Relaxed crystal structures

Co3As (Cmcm), relaxed in r2SCAN:
{"group": "Cmcm", "cell": {"a": 4.912, "b": 9.066, "c": 4.146}, "sites": [["Co", "4c", 0, 0.1556, 0.25], ["Co", "8g", 0.2428, 0.4194, 0.25], ["As", "4c", 0, 0.6779, 0.25]]}

Co3Pt (P21/m), relaxed in r2SCAN:
{"group": "P2_1/m", "cell": {"a": 4.441, "b": 2.625, "c": 8.313, "beta": 89.33}, "sites": [["Pt", "2e", 0.0892, 0.25, 0.1374], ["Co", "2e", 0.4115, 0.25, 0.8666], ["Co", "2e", 0.4321, 0.25, 0.3828], ["Co", "2e", 0.0857, 0.25, 0.6132]]}

Co3Sb (Cmcm), relaxed in r2SCAN:
{"group": "Cmcm", "cell": {"a": 3.907, "b": 14.759, "c": 3.923}, "sites": [["Co", "4c", 0, 0.0466, 0.25], ["Co", "4c", 0, 0.4506, 0.25], ["Co", "4c", 0, 0.8557, 0.25], ["Sb", "4c", 0, 0.6747, 0.25]]}

Co3Pt (P2/m), relaxed in r2SCAN:
{"group": "P2/m", "cell": {"a": 4.434, "b": 2.623, "c": 8.58, "beta": 102.15}, "sites": [["Pt", "2m", 0.8513, 0, 0.1262], ["Co", "2n", 0.3637, 0.5, 0.1464], ["Co", "2m", 0.6218, 0, 0.3818], ["Co", "2n", 0.1307, 0.5, 0.3828]]}

Co3Pt (P2/c), relaxed in r2SCAN:
{"group": "P2/c", "cell": {"a": 8.28, "b": 5.197, "c": 4.493, "beta": 89.84}, "sites": [["Pt", "4g", 0.1377, 0.1376, 0.418], ["Co", "4g", 0.131, 0.3756, 0.9177], ["Co", "4g", 0.3877, 0.8676, 0.5773], ["Co", "4g", 0.3812, 0.6118, 0.0897]]}

Co3Ir (P2/c), relaxed in r2SCAN:
{"group": "P2/c", "cell": {"a": 8.232, "b": 5.117, "c": 4.477, "beta": 89.89}, "sites": [["Ir", "4g", 0.1343, 0.1303, 0.4166], ["Co", "4g", 0.1262, 0.3808, 0.9158], ["Co", "4g", 0.3857, 0.8689, 0.581], ["Co", "4g", 0.3789, 0.6169, 0.0913]]}
